Relaxed structures from a DFT study of the CsCl-type IrAl(110) / 7.9 C atoms per nm² / CsCl-type IrAl(110) junction

They can include metastable forms and reference structures, such as a clean host or a free molecule. Learned potentials proposed many of the starting structures, and made any amorphous part.

The stack (Al53C5Ir53), relaxed in r2SCAN under constraints:
111
Lattice="7.3328 0 0 2.4443 8.6418 0 0 0 35" pbc="T T F"
Ir 3.666 0 6.5
Al 6.111 0.864 6.5
Ir 1.222 1.728 6.5
Al 3.666 2.593 6.5
Ir 6.111 3.457 6.5
Al 1.222 4.321 6.5
Ir 3.666 5.185 6.5
Al 6.111 6.049 6.5
Ir 8.555 6.913 6.5
Al 3.666 7.778 6.5
Ir 0 0 8.617
Al 2.444 0.864 8.617
Ir 4.889 1.728 8.617
Al 7.333 2.593 8.617
Ir 2.444 3.457 8.617
Al 4.889 4.321 8.617
Ir 7.333 5.185 8.617
Al 2.444 6.049 8.617
Ir 4.889 6.913 8.617
Al 7.333 7.778 8.617
Ir 3.68 0.003 10.732
Al 6.123 0.853 10.732
Ir 1.22 1.727 10.702
Al 3.668 2.593 10.711
Ir 6.111 3.464 10.727
Al 8.551 4.335 10.716
Ir 3.667 5.187 10.725
Al 6.103 6.063 10.745
Ir 8.551 6.911 10.743
Al 3.668 7.774 10.732
Ir 7.325 0.01 12.823
Al 2.425 0.837 12.782
Ir 4.894 1.731 12.843
Al 7.316 2.605 12.802
Ir 2.427 3.463 12.785
Al 4.899 4.325 12.826
Ir 4.898 6.901 12.845
Ir 7.344 5.212 12.867
Al 2.487 6.075 12.872
Al 7.342 7.775 12.912
Ir 1.225 1.779 14.803
Ir 3.54 0.036 14.925
Al 3.722 2.6 14.948
Ir 6.152 3.488 14.942
Ir 3.724 5.08 14.928
Al 6.105 0.839 15.009
Al 1.269 4.338 14.962
Al 6.085 6.135 15.042
Ir 8.723 6.91 14.976
C 1.685 0.036 15.923
C 2.946 7.771 16.269
C 1.567 1.159 16.852
Ir 4.902 1.776 17.071
Al 7.233 2.627 17.059
Ir 2.406 3.152 17.119
Al 4.964 4.438 17.079
Ir 7.457 5.234 17.08
Al 2.658 5.879 17.056
Al 7.098 7.837 17.064
C 2.56 8.101 17.622
C 0.732 0.712 17.925
Al 6.234 0.972 19.143
Al 6.204 6.157 19.105
Ir 8.763 6.996 19.102
Al 3.809 2.617 19.235
Ir 6.229 3.553 19.231
Al 1.354 4.371 19.205
Ir 3.79 5.201 19.222
Al 3.973 7.776 19.245
Ir 3.864 0.051 19.317
Ir 1.401 1.836 19.463
Ir 0.166 0.058 21.342
Ir 7.49 5.292 21.305
Al 2.598 6.131 21.321
Al 7.525 7.857 21.314
Al 2.644 0.94 21.403
Ir 5.082 1.831 21.375
Al 7.484 2.7 21.388
Ir 2.615 3.558 21.403
Al 5.042 4.402 21.358
Ir 5.065 6.973 21.375
Ir 3.846 0.079 23.466
Al 6.285 0.944 23.483
Ir 1.388 1.801 23.478
Al 3.84 2.682 23.491
Ir 6.29 3.555 23.471
Al 1.392 4.413 23.481
Ir 3.839 5.279 23.471
Al 6.286 6.131 23.489
Ir 8.719 6.993 23.451
Al 3.833 7.856 23.482
Ir 0.172 0.085 25.585
Al 2.617 0.95 25.585
Ir 5.061 1.814 25.585
Al 7.505 2.678 25.585
Ir 2.617 3.542 25.585
Al 5.061 4.406 25.585
Ir 7.505 5.27 25.585
Al 2.617 6.135 25.585
Ir 5.061 6.999 25.585
Al 7.505 7.863 25.585
Ir 3.839 0.085 27.702
Al 6.283 0.95 27.702
Ir 1.395 1.814 27.702
Al 3.839 2.678 27.702
Ir 6.283 3.542 27.702
Al 1.395 4.406 27.702
Ir 3.839 5.27 27.702
Al 6.283 6.135 27.702
Ir 8.727 6.999 27.702
Al 3.839 7.863 27.702

The stack (Al53C5Ir53), relaxed in r2SCAN under constraints:
111
Lattice="7.3328 0 0 2.4443 8.6418 0 0 0 35" pbc="T T F"
Ir 3.666 0 6.5
Al 6.111 0.864 6.5
Ir 1.222 1.728 6.5
Al 3.666 2.593 6.5
Ir 6.111 3.457 6.5
Al 1.222 4.321 6.5
Ir 3.666 5.185 6.5
Al 6.111 6.049 6.5
Ir 8.555 6.913 6.5
Al 3.666 7.778 6.5
Ir 0 0 8.617
Al 2.444 0.864 8.617
Ir 4.889 1.728 8.617
Al 7.333 2.593 8.617
Ir 2.444 3.457 8.617
Al 4.889 4.321 8.617
Ir 7.333 5.185 8.617
Al 2.444 6.049 8.617
Ir 4.889 6.913 8.617
Al 7.333 7.778 8.617
Ir 3.672 0.004 10.726
Al 6.122 0.862 10.724
Ir 1.229 1.734 10.734
Al 3.67 2.593 10.716
Ir 6.107 3.456 10.727
Al 8.542 4.32 10.718
Ir 3.659 5.178 10.738
Al 6.097 6.049 10.737
Ir 8.549 6.904 10.727
Al 3.669 7.775 10.725
Ir 7.316 0.005 12.816
Al 2.437 0.823 12.82
Ir 4.892 1.749 12.831
Ir 7.307 5.152 12.848
Al 2.454 6.073 12.817
Ir 4.9 6.906 12.848
Al 7.335 7.77 12.813
Al 7.324 2.578 12.854
Ir 2.435 3.453 12.857
Al 4.884 4.334 12.865
Ir 3.734 0.028 14.921
Ir 1.223 1.586 14.935
Al 3.696 2.676 14.912
Ir 8.529 6.865 14.859
Al 6.147 0.787 15.017
Ir 6.095 3.43 14.988
Al 8.534 4.261 14.986
Ir 3.606 5.269 14.975
Al 6.055 6.06 15.029
C 2.933 7.237 15.842
C 3.647 8.388 15.943
C 2.897 1.277 16.471
C 4.846 8.556 16.721
Ir 4.849 1.72 17.121
Ir 2.417 3.245 17.122
Al 4.857 4.368 17.103
Ir 7.354 5.088 17.082
Al 7.27 7.683 17.145
Al 7.325 2.414 17.16
Al 2.419 5.953 17.251
C 5.162 7.765 17.871
Al 5.911 6.134 18.967
Al 6.2 0.779 19.104
Al 3.611 7.75 19.145
Ir 6.076 3.432 19.231
Ir 1.192 1.721 19.34
Al 3.643 2.55 19.311
Al 8.499 4.263 19.262
Ir 3.606 5.047 19.26
Ir 8.519 6.847 19.252
Ir 3.778 0.099 19.359
Ir 4.874 6.869 21.313
Al 2.443 0.828 21.377
Ir 4.917 1.718 21.418
Al 7.32 2.559 21.362
Ir 2.429 3.423 21.444
Al 4.877 4.285 21.368
Ir 7.29 5.14 21.361
Al 2.425 5.998 21.356
Al 7.322 7.732 21.36
Ir 2.432 8.585 21.358
Al 6.103 0.819 23.496
Ir 1.202 1.668 23.486
Al 3.66 2.549 23.506
Ir 6.101 3.42 23.5
Al 8.524 4.284 23.496
Ir 3.652 5.156 23.489
Al 6.088 6.005 23.483
Ir 8.535 6.869 23.472
Al 3.652 7.728 23.476
Ir 6.095 8.589 23.477
Al 2.427 0.817 25.598
Ir 4.871 1.682 25.598
Al 7.315 2.546 25.598
Ir 2.427 3.41 25.598
Al 4.871 4.274 25.598
Ir 7.315 5.138 25.598
Al 2.427 6.002 25.598
Ir 4.871 6.867 25.598
Al 7.315 7.731 25.598
Ir 9.759 8.595 25.598
Al 6.093 0.817 27.715
Ir 1.204 1.682 27.715
Al 3.649 2.546 27.715
Ir 6.093 3.41 27.715
Al 8.537 4.274 27.715
Ir 3.649 5.138 27.715
Al 6.093 6.002 27.715
Ir 8.537 6.867 27.715
Al 3.649 7.731 27.715
Ir 6.093 8.595 27.715

The stack (Al53C5Ir53), relaxed in r2SCAN under constraints:
111
Lattice="7.3328 0 0 2.4443 8.6418 0 0 0 35" pbc="T T F"
Ir 3.666 0 6.5
Al 6.111 0.864 6.5
Ir 1.222 1.728 6.5
Al 3.666 2.593 6.5
Ir 6.111 3.457 6.5
Al 1.222 4.321 6.5
Ir 3.666 5.185 6.5
Al 6.111 6.049 6.5
Ir 8.555 6.913 6.5
Al 3.666 7.778 6.5
Ir 0 0 8.617
Al 2.444 0.864 8.617
Ir 4.889 1.728 8.617
Al 7.333 2.593 8.617
Ir 2.444 3.457 8.617
Al 4.889 4.321 8.617
Ir 7.333 5.185 8.617
Al 2.444 6.049 8.617
Ir 4.889 6.913 8.617
Al 7.333 7.778 8.617
Ir 3.67 0.007 10.733
Al 6.12 0.859 10.735
Ir 1.221 1.72 10.716
Al 3.663 2.589 10.723
Ir 6.103 3.46 10.714
Al 8.547 4.319 10.717
Ir 3.66 5.186 10.731
Al 6.097 6.059 10.736
Ir 8.562 6.906 10.723
Al 3.674 7.778 10.742
Ir 7.33 0.02 12.83
Ir 4.874 1.736 12.843
Al 7.292 2.608 12.81
Ir 2.414 3.439 12.801
Al 4.88 4.314 12.837
Ir 7.325 5.178 12.826
Al 7.369 7.752 12.805
Al 2.424 0.833 12.885
Al 2.488 6.068 12.865
Ir 4.917 6.905 12.851
Ir 1.1 1.858 14.932
Al 8.535 4.364 14.945
Ir 3.663 5.095 14.917
Ir 8.604 6.865 14.882
Al 6.149 0.847 15.034
Al 3.637 2.57 14.98
Ir 6.075 3.492 14.955
Al 6.032 6.061 15.048
Ir 6.28 8.513 14.955
C 2.145 0.33 15.576
C 0.99 0.219 16.344
C 2.356 7.82 16.311
Al 2.562 5.892 17.03
Ir 4.886 1.783 17.073
Al 7.296 2.593 17.097
Ir 2.416 3.442 17.08
Al 4.885 4.433 17.068
Ir 7.347 5.214 17.09
Al 7.002 7.76 17.137
C 9.51 8.003 17.739
C 0.785 0.373 17.815
Al 6.13 0.918 19.143
Al 6.09 6.086 19.124
Ir 1.312 1.748 19.246
Al 3.688 2.582 19.16
Ir 6.116 3.492 19.203
Al 1.238 4.309 19.195
Ir 3.677 5.183 19.224
Ir 8.579 6.911 19.194
Al 3.887 7.698 19.218
Ir 3.759 0.019 19.304
Ir 0.05 0.002 21.292
Al 2.496 0.891 21.342
Ir 4.951 1.776 21.346
Al 7.381 2.608 21.301
Ir 2.479 3.47 21.345
Al 4.923 4.333 21.329
Ir 7.363 5.207 21.306
Al 2.473 6.058 21.32
Al 7.389 7.801 21.32
Ir 4.938 6.914 21.356
Ir 3.715 0.016 23.433
Al 6.16 0.883 23.444
Ir 1.262 1.737 23.435
Ir 6.166 3.482 23.438
Al 1.263 4.338 23.448
Ir 3.709 5.204 23.436
Ir 8.597 6.932 23.427
Al 3.714 2.613 23.458
Al 6.16 6.06 23.463
Al 3.707 7.796 23.452
Ir 0.045 0.018 25.553
Al 2.49 0.882 25.553
Ir 4.934 1.747 25.553
Al 7.378 2.611 25.553
Ir 2.49 3.475 25.553
Al 4.934 4.339 25.553
Ir 7.378 5.203 25.553
Al 2.49 6.067 25.553
Ir 4.934 6.932 25.553
Al 7.378 7.796 25.553
Ir 3.712 0.018 27.669
Al 6.156 0.882 27.669
Ir 1.268 1.747 27.669
Al 3.712 2.611 27.669
Ir 6.156 3.475 27.669
Al 1.268 4.339 27.669
Ir 3.712 5.203 27.669
Al 6.156 6.067 27.669
Ir 8.6 6.932 27.669
Al 3.712 7.796 27.669

The stack (Al53C5Ir53), relaxed in r2SCAN under constraints:
111
Lattice="7.3328 0 0 2.4443 8.6418 0 0 0 35" pbc="T T F"
Ir 3.666 0 6.5
Al 6.111 0.864 6.5
Ir 1.222 1.728 6.5
Al 3.666 2.593 6.5
Ir 6.111 3.457 6.5
Al 1.222 4.321 6.5
Ir 3.666 5.185 6.5
Al 6.111 6.049 6.5
Ir 8.555 6.913 6.5
Al 3.666 7.778 6.5
Ir 0 0 8.617
Al 2.444 0.864 8.617
Ir 4.889 1.728 8.617
Al 7.333 2.593 8.617
Ir 2.444 3.457 8.617
Al 4.889 4.321 8.617
Ir 7.333 5.185 8.617
Al 2.444 6.049 8.617
Ir 4.889 6.913 8.617
Al 7.333 7.778 8.617
Al 6.123 0.863 10.712
Ir 1.214 1.716 10.747
Al 3.679 2.592 10.698
Ir 6.113 3.46 10.734
Al 8.542 4.324 10.692
Ir 3.671 5.2 10.739
Al 6.102 6.054 10.713
Al 3.668 7.78 10.713
Ir 8.554 6.927 10.751
Ir 6.119 8.632 10.757
Al 2.49 0.907 12.801
Ir 4.951 1.743 12.844
Ir 2.448 3.472 12.801
Al 4.898 4.339 12.828
Ir 7.305 5.198 12.838
Al 2.403 6.013 12.778
Al 7.358 2.606 12.853
Ir 4.863 6.96 12.944
Al 7.333 7.795 12.866
Ir 2.498 8.635 12.953
C 3.365 7.368 14.541
Ir 3.618 0.057 14.948
Al 3.728 2.684 14.87
Al 1.235 4.337 14.938
Ir 3.66 5.248 14.937
Ir 8.604 6.944 14.938
Ir 1.316 1.688 14.961
Ir 6.134 3.478 14.961
Al 6.174 0.869 15.082
Al 6.1 6.115 15.075
C 4.017 8.24 15.526
C 2.787 1.425 16.671
C 3.88 8.068 16.919
Ir 7.404 5.205 17.046
Ir 4.82 1.769 17.068
Al 7.332 2.56 17.055
Ir 2.474 3.428 17.059
Al 4.912 4.522 17.051
Al 2.648 6.381 17.077
Al 7.43 7.799 17.057
C 2.156 0.455 17.608
Ir 3.656 0.076 19.122
Al 6.176 0.842 19.063
Ir 1.28 1.746 19.13
Ir 6.133 3.472 19.14
Al 6.071 6.114 19.057
Al 3.635 7.751 19.094
Al 3.703 2.655 19.22
Al 1.231 4.345 19.169
Ir 3.66 5.193 19.165
Ir 8.54 6.922 19.174
Ir 0.01 0.009 21.24
Ir 4.885 6.931 21.234
Al 2.454 0.876 21.283
Ir 4.919 1.733 21.263
Al 7.339 2.599 21.264
Ir 2.433 3.463 21.301
Al 4.889 4.333 21.27
Ir 7.309 5.186 21.266
Al 2.431 6.053 21.272
Al 7.328 7.785 21.252
Ir 3.67 0.002 23.36
Al 6.116 0.867 23.397
Ir 1.218 1.725 23.372
Al 3.67 2.595 23.402
Ir 6.104 3.459 23.373
Al 8.542 4.328 23.404
Ir 3.665 5.198 23.365
Al 6.104 6.055 23.393
Ir 8.551 6.922 23.36
Al 3.666 7.783 23.389
Ir 7.328 0 25.489
Al 2.439 0.865 25.489
Ir 4.883 1.729 25.489
Al 7.328 2.593 25.489
Ir 2.439 3.457 25.489
Al 4.883 4.321 25.489
Ir 7.328 5.186 25.489
Al 2.439 6.05 25.489
Ir 4.883 6.914 25.489
Al 7.328 7.778 25.489
Ir 3.661 0 27.606
Al 6.105 0.865 27.606
Ir 1.217 1.729 27.606
Al 3.661 2.593 27.606
Ir 6.105 3.457 27.606
Al 8.55 4.321 27.606
Ir 3.661 5.186 27.606
Al 6.105 6.05 27.606
Ir 8.55 6.914 27.606
Al 3.661 7.778 27.606

The stack (Al50C5Ir50), relaxed in r2SCAN under constraints:
105
Lattice="7.3328 0 0 2.4443 8.6418 0 0 0 35" pbc="T T F"
Ir 3.666 0 6.5
Al 6.111 0.864 6.5
Ir 1.222 1.728 6.5
Al 3.666 2.593 6.5
Ir 6.111 3.457 6.5
Al 1.222 4.321 6.5
Ir 3.666 5.185 6.5
Al 6.111 6.049 6.5
Ir 8.555 6.913 6.5
Al 3.666 7.778 6.5
Ir 0 0 8.617
Al 2.444 0.864 8.617
Ir 4.889 1.728 8.617
Al 7.333 2.593 8.617
Ir 2.444 3.457 8.617
Al 4.889 4.321 8.617
Ir 7.333 5.185 8.617
Al 2.444 6.049 8.617
Ir 4.889 6.913 8.617
Al 7.333 7.778 8.617
Al 6.123 0.858 10.709
Ir 1.223 1.722 10.738
Al 3.678 2.586 10.689
Ir 6.115 3.467 10.737
Al 8.548 4.327 10.698
Ir 3.664 5.188 10.743
Al 6.101 6.06 10.705
Al 3.663 7.781 10.715
Ir 6.112 8.638 10.749
Ir 8.554 6.915 10.75
Ir 4.911 1.74 12.803
Ir 2.441 3.441 12.779
Ir 7.318 5.209 12.823
Al 2.452 0.858 12.872
Al 7.333 2.584 12.854
Al 4.89 4.332 12.858
Al 2.45 6.062 12.868
Ir 4.887 6.924 12.862
Al 7.339 7.797 12.892
Ir 2.458 8.636 12.859
Al 1.22 4.311 14.815
Ir 1.236 1.727 14.944
Al 3.76 2.55 14.88
Ir 6.124 3.484 14.939
Ir 3.624 5.108 14.932
Ir 3.704 0.087 14.968
Al 6.126 0.876 14.955
Al 5.983 6.142 15.013
Ir 8.562 6.907 14.962
Al 3.654 7.768 15.057
C 2.06 2.82 16.426
C 2.859 3.968 16.425
C 6.936 4.615 16.425
C 7.763 5.75 16.425
C 5.227 7.517 16.425
Al 5.982 6.142 17.836
Al 3.654 7.766 17.793
Ir 3.704 0.086 17.882
Al 6.127 0.875 17.896
Ir 1.236 1.726 17.907
Ir 6.124 3.483 17.911
Ir 3.624 5.107 17.919
Ir 8.562 6.906 17.888
Al 3.76 2.549 17.971
Al 1.221 4.31 18.036
Al 2.452 0.857 19.978
Ir 4.911 1.739 20.047
Al 7.333 2.583 19.996
Al 4.891 4.331 19.993
Ir 7.319 5.207 20.027
Al 2.451 6.061 19.983
Ir 4.888 6.923 19.988
Al 7.339 7.796 19.958
Ir 2.458 8.635 19.991
Ir 2.442 3.44 20.072
Al 6.124 0.857 22.141
Ir 1.224 1.721 22.112
Ir 6.116 3.466 22.113
Ir 3.665 5.187 22.107
Al 6.102 6.059 22.146
Ir 8.554 6.915 22.1
Al 3.664 7.78 22.135
Ir 6.113 8.637 22.101
Al 3.678 2.585 22.162
Al 8.549 4.326 22.152
Ir 0.001 -0.001 24.233
Al 2.445 0.863 24.233
Ir 4.889 1.728 24.233
Al 7.333 2.592 24.233
Ir 2.445 3.456 24.233
Al 4.889 4.32 24.233
Ir 7.333 5.184 24.233
Al 2.445 6.048 24.233
Ir 4.889 6.913 24.233
Al 7.333 7.777 24.233
Ir 3.667 -0.001 26.35
Al 6.111 0.863 26.35
Ir 1.223 1.728 26.35
Al 3.667 2.592 26.35
Ir 6.111 3.456 26.35
Al 1.223 4.32 26.35
Ir 3.667 5.184 26.35
Al 6.111 6.048 26.35
Ir 8.556 6.913 26.35
Al 3.667 7.777 26.35

The stack (Al52C5Ir52), relaxed in r2SCAN under constraints:
109
Lattice="7.3328 0 0 2.4443 8.6418 0 0 0 35" pbc="T T F"
Ir 3.666 0 6.5
Al 6.111 0.864 6.5
Ir 1.222 1.728 6.5
Al 3.666 2.593 6.5
Ir 6.111 3.457 6.5
Al 1.222 4.321 6.5
Ir 3.666 5.185 6.5
Al 6.111 6.049 6.5
Ir 8.555 6.913 6.5
Al 3.666 7.778 6.5
Ir 0 0 8.617
Al 2.444 0.864 8.617
Ir 4.889 1.728 8.617
Al 7.333 2.593 8.617
Ir 2.444 3.457 8.617
Al 4.889 4.321 8.617
Ir 7.333 5.185 8.617
Al 2.444 6.049 8.617
Ir 4.889 6.913 8.617
Al 7.333 7.778 8.617
Ir 3.664 0.014 10.737
Al 6.114 0.86 10.728
Ir 1.227 1.731 10.733
Al 3.669 2.59 10.718
Ir 6.114 3.455 10.738
Al 8.548 4.315 10.713
Ir 3.677 5.196 10.708
Al 6.101 6.063 10.741
Ir 8.541 6.887 10.703
Al 3.677 7.785 10.722
Ir 7.319 0.012 12.78
Ir 4.873 1.736 12.816
Ir 2.442 3.452 12.811
Al 4.871 4.357 12.837
Ir 7.327 5.172 12.836
Al 2.477 6.073 12.777
Ir 4.913 6.948 12.847
Al 7.354 7.77 12.826
Al 7.38 2.544 12.94
Al 2.353 0.869 13.027
Al 6.283 0.873 14.901
Al 3.582 2.603 14.913
Ir 6.045 3.477 14.904
Al 1.216 4.217 14.935
Ir 3.602 5.259 14.932
Ir 8.656 6.876 14.892
Ir 3.83 0.027 14.961
Al 6.079 6.097 14.986
C 3.114 7.016 15.792
C 2.184 0.353 16.431
C 3.723 7.854 16.589
C 1.538 1.614 16.751
Al 7.247 2.575 16.905
C 3.474 0.102 17.005
Ir 4.886 1.705 16.987
Ir 2.513 3.417 17.024
Al 4.872 4.485 17.013
Ir 7.365 5.143 16.985
Al 7.702 7.671 17.007
Al 3.639 7.679 18.69
Ir 3.738 0.006 19.031
Al 6.262 0.787 18.987
Ir 1.336 1.693 19.038
Al 6.114 6.052 18.994
Al 3.735 2.611 19.104
Ir 6.176 3.402 19.062
Al 1.298 4.33 19.06
Ir 8.579 6.872 19.142
Ir 3.739 5.165 19.153
Al 2.497 0.822 21.139
Al 7.399 2.537 21.141
Ir 4.951 1.675 21.175
Ir 2.487 3.404 21.23
Al 4.938 4.288 21.167
Ir 7.367 5.111 21.194
Al 2.504 6.014 21.18
Ir 4.955 6.905 21.162
Al 7.391 7.728 21.156
Ir 2.518 8.602 21.156
Al 6.179 0.815 23.282
Ir 1.276 1.675 23.285
Al 3.726 2.545 23.299
Ir 6.159 3.403 23.282
Al 1.266 4.276 23.304
Ir 3.725 5.152 23.282
Al 6.158 6.012 23.28
Ir 8.611 6.87 23.274
Al 3.729 7.739 23.285
Ir 6.175 8.603 23.278
Al 2.5 0.819 25.394
Ir 4.944 1.684 25.394
Al 7.388 2.548 25.394
Ir 2.5 3.412 25.394
Al 4.944 4.276 25.394
Ir 7.388 5.14 25.394
Al 2.5 6.004 25.394
Ir 4.944 6.869 25.394
Al 7.388 7.733 25.394
Ir 2.5 8.597 25.394
Al 6.166 0.819 27.51
Ir 1.278 1.684 27.51
Al 3.722 2.548 27.51
Ir 6.166 3.412 27.51
Al 1.278 4.276 27.51
Ir 3.722 5.14 27.51
Al 6.166 6.004 27.51
Ir 8.611 6.869 27.51
Al 3.722 7.733 27.51
Ir 6.166 8.597 27.51

One of the parted halves (Al24C3Ir25), relaxed in r2SCAN with the first 20 atoms held:
52
Lattice="7.3328 0 0 2.4443 8.6418 0 0 0 35" pbc="T T F"
Ir 3.666 0 6.5
Al 6.111 0.864 6.5
Ir 1.222 1.728 6.5
Al 3.666 2.593 6.5
Ir 6.111 3.457 6.5
Al 1.222 4.321 6.5
Ir 3.666 5.185 6.5
Al 6.111 6.049 6.5
Ir 8.555 6.913 6.5
Al 3.666 7.778 6.5
Ir 0 0 8.617
Al 2.444 0.864 8.617
Ir 4.889 1.728 8.617
Al 7.333 2.593 8.617
Ir 2.444 3.457 8.617
Al 4.889 4.321 8.617
Ir 7.333 5.185 8.617
Al 2.444 6.049 8.617
Ir 4.889 6.913 8.617
Al 7.333 7.778 8.617
Ir 3.695 0.007 10.716
Al 6.128 0.871 10.746
Ir 1.225 1.737 10.724
Al 3.668 2.59 10.72
Ir 6.106 3.46 10.736
Al 8.539 4.318 10.738
Ir 3.646 5.173 10.721
Al 6.103 6.05 10.723
Ir 8.552 6.913 10.73
Al 3.672 7.784 10.711
Ir 0.039 0.033 12.799
Al 2.504 0.83 12.792
Ir 4.902 1.759 12.849
Ir 2.41 3.405 12.847
Al 4.828 4.358 12.837
Ir 7.303 5.19 12.841
Al 2.427 6.059 12.813
Ir 4.901 6.91 12.759
Al 7.321 2.594 12.928
Al 7.373 7.772 12.882
Ir 3.56 5.292 14.856
Ir 8.727 6.957 14.911
Ir 6.11 8.57 14.876
Al 6.073 0.832 15.003
Ir 1.456 1.444 14.985
Ir 5.954 3.626 14.954
Al 8.535 4.366 14.97
Al 3.668 2.65 15.051
Al 6.098 6.109 15.094
C 7.357 2.539 15.485
C 3.324 7.153 15.504
C 4.239 8.193 15.514

One of the parted halves (Al29C2Ir28), relaxed in r2SCAN with the first 20 atoms held:
59
Lattice="7.3328 0 0 2.4443 8.6418 0 0 0 35" pbc="T T F"
Al 2.47 0.847 25.557
Ir 4.915 1.711 25.557
Al 7.359 2.575 25.557
Ir 2.47 3.439 25.557
Al 4.915 4.304 25.557
Ir 7.359 5.168 25.557
Al 2.47 6.032 25.557
Ir 4.915 6.896 25.557
Al 7.359 7.76 25.557
Ir 2.47 8.624 25.557
Al 6.137 0.847 27.674
Ir 1.248 1.711 27.674
Al 3.693 2.575 27.674
Ir 6.137 3.439 27.674
Al 1.248 4.304 27.674
Ir 3.693 5.168 27.674
Al 6.137 6.032 27.674
Ir 8.581 6.896 27.674
Al 3.693 7.76 27.674
Ir 6.137 8.624 27.674
C 2.786 1.535 16.558
C 1.476 1.638 16.764
Al 7.085 2.549 16.927
Al 4.941 4.349 17.083
Al 7.253 7.715 17.14
Ir 4.628 1.672 17.198
Ir 7.312 5.14 17.209
Al 2.3 5.921 17.179
Ir 2.533 3.497 17.288
Al 6.169 0.796 19.039
Al 6.075 6.068 19.099
Al 3.73 7.769 19.143
Ir 1.256 1.652 19.192
Ir 6.115 3.382 19.226
Al 8.531 4.294 19.236
Ir 3.697 5.217 19.237
Al 3.684 2.574 19.302
Ir 8.618 6.923 19.252
Ir 6.138 8.578 19.307
Al 2.464 0.847 21.322
Al 7.371 2.552 21.29
Al 4.912 4.3 21.319
Ir 7.342 5.154 21.327
Al 2.47 6.027 21.329
Ir 4.909 6.88 21.345
Al 7.354 7.76 21.321
Ir 2.469 8.625 21.327
Ir 4.933 1.716 21.36
Ir 2.462 3.438 21.371
Ir 1.244 1.705 23.444
Ir 6.14 3.439 23.45
Ir 3.689 5.167 23.447
Ir 8.577 6.894 23.433
Al 3.69 7.76 23.447
Ir 6.135 8.618 23.439
Al 6.143 0.844 23.457
Al 3.699 2.568 23.461
Al 1.236 4.303 23.461
Al 6.13 6.028 23.455

One of the parted halves (Al24C2Ir25), relaxed in r2SCAN with the first 20 atoms held:
51
Lattice="7.3328 0 0 2.4443 8.6418 0 0 0 35" pbc="T T F"
Ir 3.666 0 6.5
Al 6.111 0.864 6.5
Ir 1.222 1.728 6.5
Al 3.666 2.593 6.5
Ir 6.111 3.457 6.5
Al 1.222 4.321 6.5
Ir 3.666 5.185 6.5
Al 6.111 6.049 6.5
Ir 8.555 6.913 6.5
Al 3.666 7.778 6.5
Ir 0 0 8.617
Al 2.444 0.864 8.617
Ir 4.889 1.728 8.617
Al 7.333 2.593 8.617
Ir 2.444 3.457 8.617
Al 4.889 4.321 8.617
Ir 7.333 5.185 8.617
Al 2.444 6.049 8.617
Ir 4.889 6.913 8.617
Al 7.333 7.778 8.617
Ir 3.672 0 10.716
Al 6.113 0.864 10.735
Ir 1.219 1.737 10.721
Al 3.668 2.592 10.727
Ir 6.11 3.457 10.737
Al 8.553 4.322 10.727
Ir 3.669 5.177 10.721
Al 6.108 6.05 10.735
Ir 8.548 6.914 10.716
Al 3.666 7.778 10.718
Ir 7.319 0.005 12.775
Al 2.442 0.86 12.81
Ir 4.875 1.715 12.819
Ir 2.444 3.457 12.826
Ir 7.345 5.2 12.819
Al 2.445 6.054 12.809
Ir 4.901 6.908 12.775
Al 7.327 2.587 12.893
Al 4.894 4.327 12.893
Al 7.332 7.778 12.911
Ir 1.277 1.591 14.877
Ir 6.111 3.457 14.883
Ir 3.611 5.324 14.876
Ir 8.695 6.915 14.888
Ir 5.97 8.641 14.889
Al 6.087 0.871 15.044
Al 3.688 2.65 15.03
Al 8.533 4.264 15.03
Al 6.133 6.042 15.044
C 3.26 7.214 15.483
C 4.072 8.342 15.483

One of the parted halves (Al29C3Ir28), relaxed in r2SCAN with the first 20 atoms held:
60
Lattice="7.3328 0 0 2.4443 8.6418 0 0 0 35" pbc="T T F"
Al 2.47 0.847 25.557
Ir 4.915 1.711 25.557
Al 7.359 2.575 25.557
Ir 2.47 3.439 25.557
Al 4.915 4.304 25.557
Ir 7.359 5.168 25.557
Al 2.47 6.032 25.557
Ir 4.915 6.896 25.557
Al 7.359 7.76 25.557
Ir 2.47 8.624 25.557
Al 6.137 0.847 27.674
Ir 1.248 1.711 27.674
Al 3.693 2.575 27.674
Ir 6.137 3.439 27.674
Al 1.248 4.304 27.674
Ir 3.693 5.168 27.674
Al 6.137 6.032 27.674
Ir 8.581 6.896 27.674
Al 3.693 7.76 27.674
Ir 6.137 8.624 27.674
C 9.409 7.729 15.94
C 6.375 0.193 16.081
C 3.772 2.592 16.675
Ir 5.289 1.576 17.034
Al 7.468 2.656 17.037
Al 2.355 6.121 16.991
Al 4.993 4.398 17.091
Al 7.394 7.648 17.124
Ir 2.379 3.663 17.163
Ir 7.318 5.191 17.277
Al 3.68 2.543 19.091
Al 6.087 6.092 19.148
Al 3.738 7.835 19.089
Al 6.224 0.798 19.205
Ir 3.693 5.239 19.194
Ir 6.193 8.621 19.217
Ir 1.246 1.745 19.252
Ir 6.095 3.405 19.256
Al 8.534 4.334 19.294
Ir 8.647 6.904 19.303
Al 2.49 0.86 21.289
Al 7.371 2.569 21.32
Al 4.898 4.315 21.297
Al 2.482 6.027 21.337
Ir 4.913 6.91 21.324
Al 7.357 7.775 21.303
Ir 4.922 1.727 21.35
Ir 2.488 3.452 21.363
Ir 7.33 5.159 21.368
Ir 2.493 8.626 21.359
Al 6.14 0.852 23.449
Ir 1.253 1.709 23.445
Ir 3.697 5.177 23.448
Ir 8.579 6.899 23.441
Ir 6.139 8.624 23.434
Al 3.699 2.575 23.459
Ir 6.134 3.441 23.455
Al 1.247 4.303 23.457
Al 6.13 6.038 23.457
Al 3.699 7.764 23.457
